Crystal record: Rb2CsNbO4 (Aem2)

Rb2CsNbO4 was modelled from Rb2KNbO4 (I-42m; itself a constructed crystal) by replacing K by Cs, then rearranging the Cs and Rb atoms into a pattern of space group Aem2.

How was it computed?
We optimised the atoms and lattice with plane-wave PBEsol in GPAW, keeping the symmetry. We then ran the hybrid HSE06 (VASP) on the result.

Computing times, on virtual CPUs of a shared Intel Xeon server
Method | k-points | One run
PBEsol (GPAW) | 4×4×3 | 4.6 min on 6 CPUs
revPBE0 (VASP) | 2×2×2 | not given
HSE06 (VASP) | 2×2×2 | not given
One run is the wall time to compute the 16-atom cell from scratch, at fixed geometry with those k-points, plus any analysis of its bands, orbitals and charges, which differs between methods.

A machine-learned potential finds that this structure, once disturbed, distorts and gains at least 22 meV per atom.

What does the calculation predict?
Property | Method and value
Band gap (eV) | PBEsol gives 3.23, HSE06 gives 4.70
Formation energy (eV/atom) | PBEsol gives −2.185
Volume per atom (Å³) | PBEsol gives 24.69
Harmonic-mean electron mass (m_e) | PBEsol gives 0.543

In PBEsol the gap is indirect; the valence edge is mainly O p; the conduction edge is mainly Rb s and O s. r2SCAN in the program VASP has no result, as its relaxation didn't settle in 14 steps.

What is known of its stability?
At 0 K, the machine-learned potential MACE-MPA-0 finds a vibration that is very soft or unstable. In PBEsol another ordering, of space group Fmm2, lies 13 meV/atom lower.

Where are the atoms?
The crystal is orthorhombic (Aem2). Its primitive cell in extended XYZ format, in Å:
16
Lattice="5.6905 -2.9495 2.9495 5.6905 2.9495 -2.9495 0 5.8834 5.8834" pbc="T T T"
O 4.638 6.875 4.736
O 4.638 1.14 4.9
O 0.888 1.788 1.788
O 6.917 4.909 4.909
O 4.638 4.736 6.875
O 4.638 4.9 1.14
O 6.578 1.153 1.153
O 1.226 3.916 3.916
Rb 11.368 5.782 5.782
Rb 5.677 3.043 3.043
Rb 8.532 5.887 2.938
Rb 8.532 2.938 5.887
Cs 2.849 2.946 -0.004
Cs 2.849 -0.004 2.946
Nb 5.693 0.007 0.007
Nb 0.003 2.935 2.935